Relaxed structures: Fm-3m Cu(111) on Fdd2 Au2O3(110)

12 cells of Cu(111) on 2 of Au2O3(110), with [01-1] along [001]; the film is strained by +1.6% and −4.9% in the plane and +1.2% along its normal. The learned potential PET-MAD placed the film on the substrate, for up to three pairs of terminations. DFT then relaxed up to 6 Å on each side of the interface, with the rest of the substrate held and the rest of the film rigid, and the same atoms of each slab alone.

The strained slab of Fm-3m Cu(111) alone (Cu72), relaxed in r2SCAN+rVV10:
72
Lattice="7.6936 0 0 0 8.315 0 0 0 24" pbc="T T F"
Cu 1.322 0.938 6.832
Cu 3.886 0.938 6.832
Cu 6.451 0.938 6.832
Cu 0.039 3.017 6.832
Cu 2.604 3.017 6.832
Cu 5.168 3.017 6.832
Cu 1.322 5.095 6.832
Cu 3.886 5.095 6.832
Cu 6.451 5.095 6.832
Cu 0.039 7.174 6.832
Cu 2.604 7.174 6.832
Cu 5.168 7.174 6.832
Cu 0.039 0.34 8.889
Cu 2.604 0.34 8.889
Cu 5.168 0.34 8.889
Cu 1.321 2.418 8.889
Cu 3.886 2.418 8.889
Cu 6.45 2.418 8.889
Cu 0.039 4.497 8.889
Cu 2.604 4.497 8.889
Cu 5.168 4.497 8.889
Cu 1.321 6.576 8.889
Cu 3.886 6.576 8.889
Cu 6.45 6.576 8.889
Cu 0.039 1.84 10.956
Cu 2.604 1.84 10.956
Cu 5.168 1.84 10.956
Cu 1.321 3.918 10.956
Cu 3.886 3.918 10.956
Cu 6.45 3.918 10.956
Cu 0.039 5.997 10.956
Cu 2.604 5.997 10.956
Cu 5.168 5.997 10.956
Cu 1.321 8.076 10.956
Cu 3.886 8.076 10.956
Cu 6.45 8.076 10.956
Cu 1.322 1.222 13.024
Cu 3.886 1.222 13.024
Cu 6.451 1.222 13.024
Cu 0.04 3.301 13.024
Cu 2.604 3.301 13.024
Cu 5.169 3.301 13.024
Cu 1.322 5.38 13.024
Cu 3.886 5.38 13.024
Cu 6.451 5.38 13.024
Cu 0.04 7.458 13.024
Cu 2.604 7.458 13.024
Cu 5.169 7.458 13.024
Cu 0.04 0.616 15.077
Cu 2.605 0.616 15.077
Cu 5.169 0.616 15.077
Cu 1.323 2.694 15.077
Cu 3.887 2.694 15.077
Cu 6.452 2.694 15.077
Cu 0.04 4.773 15.077
Cu 2.605 4.773 15.077
Cu 5.169 4.773 15.077
Cu 1.323 6.852 15.077
Cu 3.887 6.852 15.077
Cu 6.452 6.852 15.077
Cu 1.324 0.01 17.126
Cu 3.889 0.01 17.126
Cu 6.453 0.01 17.126
Cu 0.042 2.088 17.126
Cu 2.607 2.088 17.126
Cu 5.171 2.088 17.126
Cu 1.324 4.167 17.126
Cu 3.889 4.167 17.126
Cu 6.453 4.167 17.126
Cu 0.042 6.246 17.126
Cu 2.607 6.246 17.126
Cu 5.171 6.246 17.126
